Relaxed surfaces of Ti9O2N4 (P-3c1)

Miller indices refer to the conventional cell with roughly a = 5.2 Å, c = 14.5 Å. A slab's termination, or an adsorbate's site, needn't be the most stable one. Unless it was free, the lattice is the bulk crystal's, which may come from another functional.

A (11-23) slab with H added as an adsorbate (1 H, 32 N, 16 O and 72 Ti atoms), relaxed in RPBE with the first 63 atoms held:
121
Lattice="9.0539 0 0 4.5269 16.5595 0 0 0 23.8327" pbc="T T F"
O 9.011 4.294 6.271
N 5.978 15.327 6.327
N 7.483 9.782 6.407
O 4.488 0.817 6.987
N 2.993 6.312 7
N 10.539 11.831 6.985
N 7.529 0.958 7.102
Ti 8.918 2.541 7.109
N 6.027 6.46 7.103
Ti 7.431 7.994 7.142
O 4.512 12.006 7.059
Ti 3.032 2.35 7.244
Ti 6.013 2.25 7.194
Ti 4.45 7.767 7.156
Ti 10.687 7.857 7.226
Ti 11.957 13.294 7.186
Ti 9.145 13.382 7.214
Ti 5.914 13.595 7.158
Ti 1.507 4.92 7.428
Ti 4.523 5.017 7.437
Ti 7.548 5.042 7.377
Ti 2.986 10.479 7.441
Ti 9.072 10.46 7.391
Ti 6.028 10.573 7.372
Ti 7.502 15.943 7.421
Ti 10.559 16.009 7.448
Ti 4.524 16.103 7.352
N 1.487 2.961 8.308
O 9.056 8.5 8.322
N 7.541 14.006 8.283
O 4.53 3.107 8.397
N 3.032 8.627 8.428
N 10.557 14.159 8.416
Ti 1.494 1.133 9.306
Ti 4.533 1.095 9.334
Ti 7.538 1.133 9.318
Ti 3.026 6.622 9.313
Ti 6.095 6.639 9.334
Ti 9.012 6.618 9.345
Ti 7.482 12.189 9.326
Ti 10.601 12.167 9.322
N 6.045 10.611 9.442
Ti 4.565 12.162 9.363
N 7.541 5.099 9.454
N 1.496 5.259 9.549
O 9.034 10.756 9.537
O 4.519 16.153 9.457
N 7.516 16.296 9.555
Ti 2.954 3.715 9.706
Ti 9.095 3.73 9.673
Ti 4.545 9.208 9.689
Ti 7.564 9.215 9.74
Ti 10.545 9.208 9.719
Ti 6.084 14.727 9.695
Ti 8.996 14.743 9.675
Ti 12.068 14.687 9.739
Ti 6.06 3.677 9.751
N 6.046 1.72 10.619
O 4.547 7.259 10.637
N 12.083 12.765 10.627
O 9.034 1.875 10.696
N 7.535 7.415 10.714
N 6.024 12.929 10.706
Ti 1.57 5.415 11.62
Ti 7.515 5.46 11.586
Ti 6.041 11.008 11.594
Ti 12.025 10.963 11.637
Ti 4.508 16.486 11.646
Ti 7.563 16.485 11.614
Ti 10.545 16.481 11.594
Ti 4.486 5.408 11.659
Ti 9.114 10.949 11.656
N 3.027 3.879 11.784
N 10.594 9.393 11.778
O 9.075 14.939 11.796
N 6.039 4.036 11.879
O 4.539 9.54 11.871
N 12.063 15.084 11.891
Ti 1.499 2.507 12.019
Ti 4.568 2.516 11.985
Ti 7.488 2.498 12.004
Ti 3.039 7.997 12.029
Ti 6.037 8 12.015
Ti 9.043 8.041 12.004
Ti 4.49 13.532 11.969
Ti 7.509 13.525 12.011
Ti 10.627 13.504 12.007
N 1.494 0.505 12.907
O 9.043 6.042 12.869
N 7.555 11.533 12.917
O 4.524 0.637 13.013
N 3.018 6.181 13.048
N 10.57 11.684 13.047
Ti 3.022 4.216 13.895
Ti 7.559 9.672 13.869
Ti 10.611 9.732 13.907
Ti 6.069 15.214 13.89
Ti 9.036 15.234 13.94
Ti 6.021 4.08 13.951
Ti 9.066 4.161 13.962
Ti 4.542 9.578 13.977
Ti 12.077 15.117 13.96
Ti 2.892 1.283 14.102
Ti 10.492 6.722 14.121
Ti 8.969 12.311 14.117
Ti 6.153 12.4 14.143
Ti 6.155 1.14 14.188
Ti 9.128 1.387 14.167
N 7.552 2.689 14.232
Ti 4.679 6.592 14.187
Ti 7.618 6.879 14.207
N 6.076 8.157 14.221
Ti 12.194 12.091 14.173
N 1.53 2.832 14.335
O 4.541 13.683 14.273
N 7.571 13.861 14.347
O 9.097 8.348 14.353
N 10.622 15.911 14.925
N 3.09 10.355 14.997
O 4.579 4.844 15.057
H 8.996 5.765 15.23

A (11-23) slab with H added as an adsorbate (1 H, 32 N, 16 O and 72 Ti atoms), relaxed in RPBE with the first 63 atoms held:
121
Lattice="9.0539 0 0 4.5269 16.5595 0 0 0 23.8327" pbc="T T F"
O 9.011 4.294 6.271
N 5.978 15.327 6.327
N 7.483 9.782 6.407
O 4.488 0.817 6.987
N 2.993 6.312 7
N 10.539 11.831 6.985
N 7.529 0.958 7.102
Ti 8.918 2.541 7.109
N 6.027 6.46 7.103
Ti 7.431 7.994 7.142
O 4.512 12.006 7.059
Ti 3.032 2.35 7.244
Ti 6.013 2.25 7.194
Ti 4.45 7.767 7.156
Ti 10.687 7.857 7.226
Ti 11.957 13.294 7.186
Ti 9.145 13.382 7.214
Ti 5.914 13.595 7.158
Ti 1.507 4.92 7.428
Ti 4.523 5.017 7.437
Ti 7.548 5.042 7.377
Ti 2.986 10.479 7.441
Ti 9.072 10.46 7.391
Ti 6.028 10.573 7.372
Ti 7.502 15.943 7.421
Ti 10.559 16.009 7.448
Ti 4.524 16.103 7.352
N 1.487 2.961 8.308
O 9.056 8.5 8.322
N 7.541 14.006 8.283
O 4.53 3.107 8.397
N 3.032 8.627 8.428
N 10.557 14.159 8.416
Ti 1.494 1.133 9.306
Ti 4.533 1.095 9.334
Ti 7.538 1.133 9.318
Ti 3.026 6.622 9.313
Ti 6.095 6.639 9.334
Ti 9.012 6.618 9.345
Ti 7.482 12.189 9.326
Ti 10.601 12.167 9.322
N 6.045 10.611 9.442
Ti 4.565 12.162 9.363
N 7.541 5.099 9.454
N 1.496 5.259 9.549
O 9.034 10.756 9.537
O 4.519 16.153 9.457
N 7.516 16.296 9.555
Ti 2.954 3.715 9.706
Ti 9.095 3.73 9.673
Ti 4.545 9.208 9.689
Ti 7.564 9.215 9.74
Ti 10.545 9.208 9.719
Ti 6.084 14.727 9.695
Ti 8.996 14.743 9.675
Ti 12.068 14.687 9.739
Ti 6.06 3.677 9.751
N 6.046 1.72 10.619
O 4.547 7.259 10.637
N 12.083 12.765 10.627
O 9.034 1.875 10.696
N 7.535 7.415 10.714
N 6.024 12.929 10.706
Ti 1.57 5.417 11.625
Ti 7.52 5.456 11.582
Ti 6.045 11.006 11.592
Ti 12.027 10.967 11.638
Ti 4.506 16.48 11.64
Ti 7.551 16.473 11.622
Ti 10.547 16.48 11.593
Ti 4.484 5.403 11.658
Ti 9.115 10.948 11.656
N 3.026 3.873 11.784
N 10.594 9.396 11.778
O 9.075 14.937 11.796
N 6.038 4.035 11.877
O 4.537 9.543 11.877
N 12.059 15.082 11.908
Ti 1.496 2.509 12.027
Ti 4.566 2.515 11.981
Ti 7.48 2.494 11.998
Ti 3.034 7.999 12.026
Ti 6.044 8.001 12.015
Ti 9.049 8.036 12
Ti 4.494 13.533 11.976
Ti 7.512 13.522 12.006
Ti 10.627 13.504 12
N 1.493 0.503 12.902
O 9.049 6.022 12.937
N 7.558 11.532 12.91
O 4.522 0.631 13.011
N 3.037 6.172 13.025
N 10.563 11.688 13.044
Ti 9.056 4.112 13.9
Ti 3.017 4.21 13.903
Ti 7.551 9.684 13.883
Ti 10.607 9.749 13.91
Ti 6.071 15.23 13.95
Ti 9.038 15.236 13.941
Ti 6.027 4.091 13.952
Ti 4.536 9.592 13.979
Ti 12.117 15.157 13.987
Ti 2.901 1.279 14.105
Ti 10.548 6.781 14.088
Ti 7.571 6.886 14.142
Ti 8.964 12.313 14.116
Ti 6.154 12.391 14.133
Ti 6.134 1.161 14.196
Ti 9.132 1.341 14.2
N 7.558 2.667 14.224
Ti 4.66 6.595 14.218
N 6.053 8.175 14.23
Ti 12.169 12.114 14.187
N 1.527 2.809 14.331
O 9.095 8.317 14.348
O 4.537 13.647 14.26
N 7.568 13.865 14.347
N 10.626 15.922 14.917
N 3.083 10.38 14.999
H 4.62 16.127 14.976
O 4.576 4.84 15.056

A (11-23) slab with H added as an adsorbate (1 H, 32 N, 16 O and 72 Ti atoms), relaxed in RPBE with the first 63 atoms held:
121
Lattice="9.0539 0 0 4.5269 16.5595 0 0 0 23.8327" pbc="T T F"
O 9.011 4.294 6.271
N 5.978 15.327 6.327
N 7.483 9.782 6.407
O 4.488 0.817 6.987
N 2.993 6.312 7
N 10.539 11.831 6.985
N 7.529 0.958 7.102
Ti 8.918 2.541 7.109
N 6.027 6.46 7.103
Ti 7.431 7.994 7.142
O 4.512 12.006 7.059
Ti 3.032 2.35 7.244
Ti 6.013 2.25 7.194
Ti 4.45 7.767 7.156
Ti 10.687 7.857 7.226
Ti 11.957 13.294 7.186
Ti 9.145 13.382 7.214
Ti 5.914 13.595 7.158
Ti 1.507 4.92 7.428
Ti 4.523 5.017 7.437
Ti 7.548 5.042 7.377
Ti 2.986 10.479 7.441
Ti 9.072 10.46 7.391
Ti 6.028 10.573 7.372
Ti 7.502 15.943 7.421
Ti 10.559 16.009 7.448
Ti 4.524 16.103 7.352
N 1.487 2.961 8.308
O 9.056 8.5 8.322
N 7.541 14.006 8.283
O 4.53 3.107 8.397
N 3.032 8.627 8.428
N 10.557 14.159 8.416
Ti 1.494 1.133 9.306
Ti 4.533 1.095 9.334
Ti 7.538 1.133 9.318
Ti 3.026 6.622 9.313
Ti 6.095 6.639 9.334
Ti 9.012 6.618 9.345
Ti 7.482 12.189 9.326
Ti 10.601 12.167 9.322
N 6.045 10.611 9.442
Ti 4.565 12.162 9.363
N 7.541 5.099 9.454
N 1.496 5.259 9.549
O 9.034 10.756 9.537
O 4.519 16.153 9.457
N 7.516 16.296 9.555
Ti 2.954 3.715 9.706
Ti 9.095 3.73 9.673
Ti 4.545 9.208 9.689
Ti 7.564 9.215 9.74
Ti 10.545 9.208 9.719
Ti 6.084 14.727 9.695
Ti 8.996 14.743 9.675
Ti 12.068 14.687 9.739
Ti 6.06 3.677 9.751
N 6.046 1.72 10.619
O 4.547 7.259 10.637
N 12.083 12.765 10.627
O 9.034 1.875 10.696
N 7.535 7.415 10.714
N 6.024 12.929 10.706
Ti 1.573 5.419 11.626
Ti 7.519 5.456 11.583
Ti 6.04 11.009 11.594
Ti 12.024 10.967 11.639
Ti 7.56 16.482 11.613
Ti 10.548 16.478 11.596
Ti 4.486 5.401 11.659
Ti 9.11 10.951 11.658
Ti 4.506 16.485 11.652
N 3.032 3.871 11.787
N 10.592 9.398 11.778
O 9.069 14.943 11.791
N 6.041 4.033 11.877
O 4.535 9.542 11.875
N 12.064 15.08 11.889
Ti 1.497 2.518 12.022
Ti 4.575 2.514 11.982
Ti 7.484 2.492 11.996
Ti 3.033 8.001 12.027
Ti 6.042 8.002 12.013
Ti 9.05 8.038 11.999
Ti 4.49 13.534 11.974
Ti 7.504 13.524 12.013
Ti 10.623 13.506 12.004
N 1.495 0.52 12.86
O 9.052 6.023 12.937
N 7.546 11.537 12.92
O 4.507 0.642 13.028
N 3.041 6.17 13.025
N 10.563 11.689 13.049
Ti 9.058 4.108 13.89
Ti 3.024 4.197 13.904
Ti 7.548 9.687 13.883
Ti 10.604 9.751 13.911
Ti 9.046 15.24 13.93
Ti 6.083 15.253 13.941
Ti 6.036 4.08 13.954
Ti 4.527 9.588 13.979
Ti 12.065 15.117 13.954
Ti 10.552 6.783 14.088
Ti 7.572 6.888 14.138
Ti 8.96 12.319 14.116
Ti 6.144 12.422 14.142
Ti 6.144 1.137 14.179
Ti 2.858 1.226 14.152
Ti 9.16 1.357 14.221
N 7.564 2.656 14.221
Ti 4.665 6.588 14.217
N 6.052 8.175 14.229
Ti 12.188 12.1 14.177
N 1.532 2.838 14.319
O 9.093 8.318 14.347
O 4.528 13.699 14.279
N 7.567 13.874 14.347
N 10.625 15.916 14.938
N 3.074 10.368 15.005
O 4.583 4.835 15.058
H 1.447 0.247 15.262

A (11-23) slab with H added as an adsorbate (1 H, 32 N, 16 O and 72 Ti atoms), relaxed in RPBE with the first 63 atoms held:
121
Lattice="9.0539 0 0 4.5269 16.5595 0 0 0 23.8327" pbc="T T F"
O 9.011 4.294 6.271
N 5.978 15.327 6.327
N 7.483 9.782 6.407
O 4.488 0.817 6.987
N 2.993 6.312 7
N 10.539 11.831 6.985
N 7.529 0.958 7.102
Ti 8.918 2.541 7.109
N 6.027 6.46 7.103
Ti 7.431 7.994 7.142
O 4.512 12.006 7.059
Ti 3.032 2.35 7.244
Ti 6.013 2.25 7.194
Ti 4.45 7.767 7.156
Ti 10.687 7.857 7.226
Ti 11.957 13.294 7.186
Ti 9.145 13.382 7.214
Ti 5.914 13.595 7.158
Ti 1.507 4.92 7.428
Ti 4.523 5.017 7.437
Ti 7.548 5.042 7.377
Ti 2.986 10.479 7.441
Ti 9.072 10.46 7.391
Ti 6.028 10.573 7.372
Ti 7.502 15.943 7.421
Ti 10.559 16.009 7.448
Ti 4.524 16.103 7.352
N 1.487 2.961 8.308
O 9.056 8.5 8.322
N 7.541 14.006 8.283
O 4.53 3.107 8.397
N 3.032 8.627 8.428
N 10.557 14.159 8.416
Ti 1.494 1.133 9.306
Ti 4.533 1.095 9.334
Ti 7.538 1.133 9.318
Ti 3.026 6.622 9.313
Ti 6.095 6.639 9.334
Ti 9.012 6.618 9.345
Ti 7.482 12.189 9.326
Ti 10.601 12.167 9.322
N 6.045 10.611 9.442
Ti 4.565 12.162 9.363
N 7.541 5.099 9.454
N 1.496 5.259 9.549
O 9.034 10.756 9.537
O 4.519 16.153 9.457
N 7.516 16.296 9.555
Ti 2.954 3.715 9.706
Ti 9.095 3.73 9.673
Ti 4.545 9.208 9.689
Ti 7.564 9.215 9.74
Ti 10.545 9.208 9.719
Ti 6.084 14.727 9.695
Ti 8.996 14.743 9.675
Ti 12.068 14.687 9.739
Ti 6.06 3.677 9.751
N 6.046 1.72 10.619
O 4.547 7.259 10.637
N 12.083 12.765 10.627
O 9.034 1.875 10.696
N 7.535 7.415 10.714
N 6.024 12.929 10.706
Ti 1.573 5.424 11.625
Ti 7.518 5.455 11.583
Ti 6.042 11.01 11.592
Ti 4.51 16.489 11.644
Ti 7.562 16.486 11.614
Ti 10.545 16.478 11.594
Ti 4.487 5.404 11.659
Ti 9.11 10.954 11.657
Ti 12.038 10.96 11.671
N 3.03 3.879 11.785
N 10.591 9.397 11.779
O 9.074 14.939 11.795
N 6.039 4.034 11.88
O 4.541 9.54 11.881
N 12.064 15.087 11.887
Ti 1.501 2.514 12.02
Ti 4.568 2.517 11.987
Ti 7.485 2.496 11.998
Ti 3.03 8.004 12.025
Ti 6.043 7.999 12.002
Ti 9.046 8.036 11.994
Ti 4.485 13.535 11.963
Ti 7.508 13.53 12.012
Ti 10.63 13.503 12.01
N 1.496 0.511 12.905
O 9.044 6.028 12.937
N 7.548 11.539 12.913
O 4.526 0.637 13.011
N 3.042 6.18 13.027
N 10.572 11.694 13.063
Ti 9.056 4.12 13.897
Ti 3.018 4.219 13.905
Ti 7.552 9.696 13.887
Ti 10.575 9.749 13.886
Ti 6.066 15.219 13.891
Ti 9.028 15.238 13.943
Ti 6.032 4.088 13.957
Ti 4.532 9.594 13.985
Ti 12.074 15.125 13.957
Ti 2.895 1.282 14.105
Ti 10.542 6.789 14.084
Ti 7.565 6.894 14.134
Ti 8.966 12.314 14.112
Ti 6.157 12.399 14.143
Ti 6.152 1.136 14.192
Ti 9.132 1.37 14.177
N 7.554 2.674 14.231
Ti 4.665 6.592 14.215
N 6.042 8.199 14.215
Ti 12.232 12.121 14.167
N 1.534 2.827 14.333
O 9.097 8.325 14.347
O 4.543 13.696 14.269
N 7.568 13.871 14.352
N 10.619 15.906 14.932
O 4.57 4.845 15.061
N 3.064 10.359 15.176
H 3.029 10.256 16.197

A (11-23) slab with OH added as an adsorbate (1 H, 32 N, 17 O and 72 Ti atoms), relaxed in RPBE with the first 63 atoms held:
122
Lattice="9.0539 0 0 4.5269 16.5595 0 0 0 23.8327" pbc="T T F"
O 9.011 4.294 6.271
N 5.978 15.327 6.327
N 7.483 9.782 6.407
O 4.488 0.817 6.987
N 2.993 6.312 7
N 10.539 11.831 6.985
N 7.529 0.958 7.102
Ti 8.918 2.541 7.109
N 6.027 6.46 7.103
Ti 7.431 7.994 7.142
O 4.512 12.006 7.059
Ti 3.032 2.35 7.244
Ti 6.013 2.25 7.194
Ti 4.45 7.767 7.156
Ti 10.687 7.857 7.226
Ti 11.957 13.294 7.186
Ti 9.145 13.382 7.214
Ti 5.914 13.595 7.158
Ti 1.507 4.92 7.428
Ti 4.523 5.017 7.437
Ti 7.548 5.042 7.377
Ti 2.986 10.479 7.441
Ti 9.072 10.46 7.391
Ti 6.028 10.573 7.372
Ti 7.502 15.943 7.421
Ti 10.559 16.009 7.448
Ti 4.524 16.103 7.352
N 1.487 2.961 8.308
O 9.056 8.5 8.322
N 7.541 14.006 8.283
O 4.53 3.107 8.397
N 3.032 8.627 8.428
N 10.557 14.159 8.416
Ti 1.494 1.133 9.306
Ti 4.533 1.095 9.334
Ti 7.538 1.133 9.318
Ti 3.026 6.622 9.313
Ti 6.095 6.639 9.334
Ti 9.012 6.618 9.345
Ti 7.482 12.189 9.326
Ti 10.601 12.167 9.322
N 6.045 10.611 9.442
Ti 4.565 12.162 9.363
N 7.541 5.099 9.454
N 1.496 5.259 9.549
O 9.034 10.756 9.537
O 4.519 16.153 9.457
N 7.516 16.296 9.555
Ti 2.954 3.715 9.706
Ti 9.095 3.73 9.673
Ti 4.545 9.208 9.689
Ti 7.564 9.215 9.74
Ti 10.545 9.208 9.719
Ti 6.084 14.727 9.695
Ti 8.996 14.743 9.675
Ti 12.068 14.687 9.739
Ti 6.06 3.677 9.751
N 6.046 1.72 10.619
O 4.547 7.259 10.637
N 12.083 12.765 10.627
O 9.034 1.875 10.696
N 7.535 7.415 10.714
N 6.024 12.929 10.706
Ti 1.56 5.44 11.603
Ti 7.54 5.459 11.577
Ti 6.048 11.011 11.583
Ti 12.015 10.964 11.644
Ti 4.511 16.481 11.64
Ti 7.564 16.49 11.616
Ti 10.547 16.485 11.596
Ti 4.49 5.416 11.697
Ti 9.112 10.949 11.656
N 3.032 3.879 11.772
N 10.573 9.387 11.784
O 9.074 14.945 11.802
N 6.038 4.034 11.858
O 4.541 9.547 11.854
N 12.059 15.083 11.893
Ti 1.499 2.503 12.011
Ti 4.572 2.523 11.982
Ti 7.488 2.49 11.986
Ti 3.03 8.011 12.044
Ti 6.03 7.983 12.023
Ti 9.028 8.02 12.03
Ti 4.488 13.529 11.971
Ti 7.509 13.526 12.012
Ti 10.625 13.504 12.006
N 1.492 0.506 12.908
O 9.048 6.057 12.945
N 7.552 11.53 12.914
O 4.519 0.659 13.011
N 3.021 6.208 12.985
N 10.562 11.683 13.044
Ti 9.063 4.134 13.81
Ti 2.898 4.218 13.823
Ti 6.189 4.206 13.894
Ti 4.517 9.628 13.942
Ti 7.559 9.665 13.872
Ti 10.606 9.734 13.919
Ti 6.067 15.219 13.889
Ti 9.031 15.24 13.94
Ti 12.092 15.13 13.954
Ti 2.894 1.296 14.112
Ti 8.966 12.304 14.117
Ti 6.15 12.399 14.137
Ti 6.09 1.197 14.235
Ti 9.114 1.37 14.169
N 7.544 2.683 14.215
Ti 10.545 6.717 14.198
N 6.044 8.255 14.175
Ti 12.178 12.095 14.192
N 1.511 2.812 14.335
Ti 4.61 6.718 14.297
Ti 7.477 6.803 14.262
O 9.098 8.279 14.341
O 4.538 13.684 14.274
N 7.572 13.863 14.346
N 10.644 15.956 14.897
N 3.064 10.365 15.024
O 6.097 5.695 15.128
O 3.022 5.918 15.462
H 3.01 5.737 16.415

A (11-23) slab with OH added as an adsorbate (1 H, 32 N, 17 O and 72 Ti atoms), relaxed in RPBE with the first 63 atoms held:
122
Lattice="9.0539 0 0 4.5269 16.5595 0 0 0 23.8327" pbc="T T F"
O 9.011 4.294 6.271
N 5.978 15.327 6.327
N 7.483 9.782 6.407
O 4.488 0.817 6.987
N 2.993 6.312 7
N 10.539 11.831 6.985
N 7.529 0.958 7.102
Ti 8.918 2.541 7.109
N 6.027 6.46 7.103
Ti 7.431 7.994 7.142
O 4.512 12.006 7.059
Ti 3.032 2.35 7.244
Ti 6.013 2.25 7.194
Ti 4.45 7.767 7.156
Ti 10.687 7.857 7.226
Ti 11.957 13.294 7.186
Ti 9.145 13.382 7.214
Ti 5.914 13.595 7.158
Ti 1.507 4.92 7.428
Ti 4.523 5.017 7.437
Ti 7.548 5.042 7.377
Ti 2.986 10.479 7.441
Ti 9.072 10.46 7.391
Ti 6.028 10.573 7.372
Ti 7.502 15.943 7.421
Ti 10.559 16.009 7.448
Ti 4.524 16.103 7.352
N 1.487 2.961 8.308
O 9.056 8.5 8.322
N 7.541 14.006 8.283
O 4.53 3.107 8.397
N 3.032 8.627 8.428
N 10.557 14.159 8.416
Ti 1.494 1.133 9.306
Ti 4.533 1.095 9.334
Ti 7.538 1.133 9.318
Ti 3.026 6.622 9.313
Ti 6.095 6.639 9.334
Ti 9.012 6.618 9.345
Ti 7.482 12.189 9.326
Ti 10.601 12.167 9.322
N 6.045 10.611 9.442
Ti 4.565 12.162 9.363
N 7.541 5.099 9.454
N 1.496 5.259 9.549
O 9.034 10.756 9.537
O 4.519 16.153 9.457
N 7.516 16.296 9.555
Ti 2.954 3.715 9.706
Ti 9.095 3.73 9.673
Ti 4.545 9.208 9.689
Ti 7.564 9.215 9.74
Ti 10.545 9.208 9.719
Ti 6.084 14.727 9.695
Ti 8.996 14.743 9.675
Ti 12.068 14.687 9.739
Ti 6.06 3.677 9.751
N 6.046 1.72 10.619
O 4.547 7.259 10.637
N 12.083 12.765 10.627
O 9.034 1.875 10.696
N 7.535 7.415 10.714
N 6.024 12.929 10.706
Ti 1.569 5.428 11.632
Ti 4.48 5.412 11.647
Ti 7.522 5.46 11.583
Ti 6.046 11.006 11.583
Ti 12.022 10.965 11.635
Ti 4.506 16.484 11.643
Ti 7.562 16.482 11.613
Ti 10.545 16.478 11.594
Ti 9.11 10.95 11.653
N 3.03 3.871 11.77
N 10.587 9.385 11.768
O 9.073 14.936 11.797
N 6.038 4.039 11.879
O 4.536 9.541 11.854
N 12.06 15.082 11.892
Ti 1.5 2.509 12.017
Ti 4.571 2.517 11.984
Ti 7.486 2.5 11.998
Ti 3.037 8.002 12.009
Ti 6.048 7.987 12.025
Ti 9.045 8.019 12.02
Ti 4.487 13.529 11.971
Ti 7.506 13.524 12.01
Ti 10.626 13.5 12.009
N 1.49 0.504 12.903
N 7.552 11.532 12.909
O 4.524 0.636 13.007
O 9.064 6.036 12.962
N 3.041 6.168 13.017
N 10.567 11.682 13.046
Ti 6.051 4.102 13.949
Ti 9.067 4.13 13.881
Ti 3.035 4.182 13.873
Ti 4.549 9.631 13.94
Ti 7.543 9.684 13.872
Ti 10.596 9.74 13.883
Ti 6.067 15.21 13.89
Ti 9.031 15.232 13.941
Ti 12.076 15.114 13.961
Ti 2.894 1.27 14.1
Ti 7.543 6.887 14.138
Ti 8.962 12.306 14.116
Ti 6.145 12.391 14.137
Ti 6.151 1.142 14.191
Ti 9.129 1.375 14.176
N 7.555 2.679 14.23
Ti 10.643 6.779 14.229
N 6.012 8.179 14.249
Ti 12.196 12.076 14.188
N 1.535 2.824 14.323
Ti 4.528 6.68 14.338
O 9.073 8.3 14.319
O 4.535 13.679 14.273
N 7.567 13.859 14.346
N 10.622 15.912 14.922
O 4.58 4.806 15.003
N 3.058 10.311 15.007
O 2.92 7.18 15.678
H 2.952 8.086 16.039

A (11-23) slab (32 N, 16 O and 72 Ti atoms), relaxed in RPBE with the first 63 atoms held:
120
Lattice="9.0539 0 0 4.5269 16.5595 0 0 0 23.8327" pbc="T T F"
O 9.011 4.294 6.271
N 5.978 15.327 6.327
N 7.483 9.782 6.407
O 4.488 0.817 6.987
N 2.993 6.312 7
N 10.539 11.831 6.985
N 7.529 0.958 7.102
Ti 8.918 2.541 7.109
N 6.027 6.46 7.103
Ti 7.431 7.994 7.142
O 4.512 12.006 7.059
Ti 3.032 2.35 7.244
Ti 6.013 2.25 7.194
Ti 4.45 7.767 7.156
Ti 10.687 7.857 7.226
Ti 11.957 13.294 7.186
Ti 9.145 13.382 7.214
Ti 5.914 13.595 7.158
Ti 1.507 4.92 7.428
Ti 4.523 5.017 7.437
Ti 7.548 5.042 7.377
Ti 2.986 10.479 7.441
Ti 9.072 10.46 7.391
Ti 6.028 10.573 7.372
Ti 7.502 15.943 7.421
Ti 10.559 16.009 7.448
Ti 4.524 16.103 7.352
N 1.487 2.961 8.308
O 9.056 8.5 8.322
N 7.541 14.006 8.283
O 4.53 3.107 8.397
N 3.032 8.627 8.428
N 10.557 14.159 8.416
Ti 1.494 1.133 9.306
Ti 4.533 1.095 9.334
Ti 7.538 1.133 9.318
Ti 3.026 6.622 9.313
Ti 6.095 6.639 9.334
Ti 9.012 6.618 9.345
Ti 7.482 12.189 9.326
Ti 10.601 12.167 9.322
N 6.045 10.611 9.442
Ti 4.565 12.162 9.363
N 7.541 5.099 9.454
N 1.496 5.259 9.549
O 9.034 10.756 9.537
O 4.519 16.153 9.457
N 7.516 16.296 9.555
Ti 2.954 3.715 9.706
Ti 9.095 3.73 9.673
Ti 4.545 9.208 9.689
Ti 7.564 9.215 9.74
Ti 10.545 9.208 9.719
Ti 6.084 14.727 9.695
Ti 8.996 14.743 9.675
Ti 12.068 14.687 9.739
Ti 6.06 3.677 9.751
N 6.046 1.72 10.619
O 4.547 7.259 10.637
N 12.083 12.765 10.627
O 9.034 1.875 10.696
N 7.535 7.415 10.714
N 6.024 12.929 10.706
Ti 1.569 5.446 11.618
Ti 7.542 5.459 11.583
Ti 6.046 11.014 11.583
Ti 12.017 10.965 11.639
Ti 4.51 16.479 11.636
Ti 7.564 16.487 11.614
Ti 10.545 16.486 11.596
Ti 4.484 5.415 11.7
Ti 9.113 10.948 11.655
N 3.03 3.887 11.765
N 10.578 9.386 11.787
O 9.075 14.943 11.8
N 6.038 4.035 11.862
O 4.542 9.55 11.855
N 12.058 15.083 11.891
Ti 1.498 2.503 12.014
Ti 4.573 2.517 11.979
Ti 7.488 2.49 11.991
Ti 3.032 8.003 12.033
Ti 6.028 7.983 12.028
Ti 9.032 8.019 12.031
Ti 4.488 13.531 11.97
Ti 7.509 13.526 12.011
Ti 10.625 13.504 12.003
N 1.489 0.502 12.901
N 7.553 11.536 12.912
O 4.518 0.652 13.008
O 9.041 6.046 12.966
N 10.562 11.687 13.042
N 3.031 6.187 13.058
Ti 9.066 4.112 13.832
Ti 2.888 4.171 13.818
Ti 6.176 4.202 13.9
Ti 4.514 9.635 13.943
Ti 7.562 9.678 13.876
Ti 10.609 9.751 13.924
Ti 6.065 15.216 13.886
Ti 9.03 15.235 13.938
Ti 12.091 15.135 13.951
Ti 2.891 1.267 14.113
Ti 10.536 6.764 14.137
Ti 8.967 12.308 14.118
Ti 6.15 12.4 14.139
Ti 6.088 1.193 14.234
Ti 9.103 1.351 14.168
N 7.54 2.678 14.221
Ti 4.623 6.726 14.235
N 6.056 8.281 14.179
Ti 12.176 12.108 14.188
N 1.503 2.785 14.333
Ti 7.464 6.83 14.267
O 4.538 13.688 14.27
N 7.571 13.862 14.345
O 9.091 8.299 14.357
N 10.637 15.951 14.895
N 3.067 10.387 15.023
O 6.085 5.7 15.111
